Computed properties of V4InSiC2 (P-6m2)

This crystal was derived from V4InGaC2 (P-6m2; itself a constructed crystal) by replacing Ga by Si.

How was it computed?
We optimised the atoms and lattice with plane-wave r2SCAN, keeping the symmetry. For comparison we relaxed it with the hybrid HSE06.

Computing times, on virtual CPUs of a shared Intel Xeon server
Method | k-points | One run
r2SCAN | 14×14×3 | 87 s on 1 CPU
r2SCAN+D3(BJ)-ATM | 14×14×3 | 55 s on 1 CPU
HSE06 | 11×11×3 | 81 s on 4 CPUs
HSE03 | 11×11×3 | 74 s on 4 CPUs
One run is the wall time to compute the 8-atom cell from scratch, at fixed geometry with those k-points, plus any analysis of its bands, orbitals and charges, which differs between methods.

The formation energy's elemental references include diamond-cubic C. The resistivity is only the part that phonons cause in a perfect, ordered crystal, by the Boltzmann equation with harmonic phonons and no thermal expansion. In tests, half of 74 compounds measured 1.1 to 2 times r2SCAN's value, or 1.2 to 2.1 times PBEsol's, in part from their defects. A quarter measured more, carbides often several times as much, and a few about a third less than was computed. The mean over directions is the inverse of the mean conductivity, and is near a polycrystal's value. HSE06 tends to make a metal's bands too wide and its moments too large, so a GGA is often nearer to measurement.

Where are the atoms?
The crystal is hexagonal (P-6m2). Its primitive cell in JSON:
{"lattice_angstrom": [[2.9832, 0.0, 0.0], [-1.4916, 2.5835, 0.0], [0.0, 0.0, 12.6818]], "species": ["C", "C", "V", "V", "V", "V", "Si", "In"], "fractional": [[0.6667, 0.3333, 0.2661], [0.6667, 0.3333, 0.7339], [0.0, 0.0, 0.3536], [0.0, 0.0, 0.6464], [0.3333, 0.6667, 0.184], [0.3333, 0.6667, 0.816], [0.3333, 0.6667, 0.5], [0.0, 0.0, 0.0]]}

What does the calculation predict?
Property | r2SCAN | HSE06
Formation energy (eV/atom) | −0.534 | −0.561
Volume per atom (Å³) | 12.22 | 12.01
Resistivity from phonons at 300 K (mean over directions), in μΩ cm | 33.7 | n/a

It has no band gap in r2SCAN, and the states at the Fermi level are mainly V d. It has none in HSE06 or HSE03 either.

What is known of its stability?
At 0 K, r2SCAN finds no imaginary vibration in a supercell of 400 atoms.